Relaxed crystal structures

CaAl2O4 (P21), relaxed in r2SCAN+rVV10:
{"group": "P2_1", "cell": {"a": 8.132, "b": 8.587, "c": 5.063, "beta": 94.85}, "sites": [["Ca", "2a", 0.4726, 0, 0.2596], ["Ca", "2a", 0.0328, 0.9929, 0.202], ["Al", "2a", 0.1858, 0.8341, 0.7118], ["Al", "2a", 0.7964, 0.8447, 0.7197], ["Al", "2a", 0.714, 0.6742, 0.2113], ["Al", "2a", 0.6778, 0.1716, 0.8033], ["O", "2a", 0.264, 0.1678, 0.4396], ["O", "2a", 0.7242, 0.3214, 0.5873], ["O", "2a", 0.3476, 0.4923, 0.3585], ["O", "2a", 0.2611, 0.987, 0.92], ["O", "2a", 0.1586, 0.3042, 0.9406], ["O", "2a", 0.1882, 0.6634, 0.904], ["O", "2a", 0.4864, 0.2283, 0.9104], ["O", "2a", 0.9865, 0.9034, 0.6175]]}

MgIn2O4 (Imma), relaxed in r2SCAN+rVV10:
{"group": "Imma", "cell": {"a": 6.22, "b": 6.34, "c": 8.816}, "sites": [["Mg", "4c", 0.25, 0.25, 0.25], ["In", "4a", 0, 0, 0], ["In", "4e", 0, 0.25, 0.6307], ["O", "8h", 0, 0.0248, 0.2432], ["O", "8i", 0.236, 0.25, 0.0125]]}

CaGa2O4 (P21), relaxed in r2SCAN+rVV10:
{"group": "P2_1", "cell": {"a": 8.049, "b": 8.722, "c": 5.27, "beta": 95.01}, "sites": [["Ca", "2a", 0.4796, 0.0096, 0.2521], ["Ca", "2a", 0.0402, 1, 0.2047], ["Ga", "2a", 0.1895, 0.8315, 0.703], ["Ga", "2a", 0.7926, 0.8494, 0.728], ["Ga", "2a", 0.7309, 0.6763, 0.2203], ["Ga", "2a", 0.6685, 0.1776, 0.8135], ["O", "2a", 0.2632, 0.163, 0.4298], ["O", "2a", 0.7237, 0.3342, 0.6065], ["O", "2a", 0.3683, 0.4943, 0.3514], ["O", "2a", 0.263, 0.9845, 0.9286], ["O", "2a", 0.1221, 0.294, 0.9456], ["O", "2a", 0.2103, 0.6456, 0.8727], ["O", "2a", 0.4702, 0.2531, 0.9204], ["O", "2a", 0.984, 0.9184, 0.6008]]}

MgB2O4 (C2/c), relaxed in LDA:
{"group": "C2/c", "cell": {"a": 9.166, "b": 5.534, "c": 4.41, "beta": 108.3}, "sites": [["Mg", "4e", 0, 0.165, 0.25], ["B", "8f", 0.1869, 0.392, 0.8769], ["O", "8f", 0.1383, 0.4116, 0.5352], ["O", "8f", 0.1426, 0.1499, 0.9766]]}
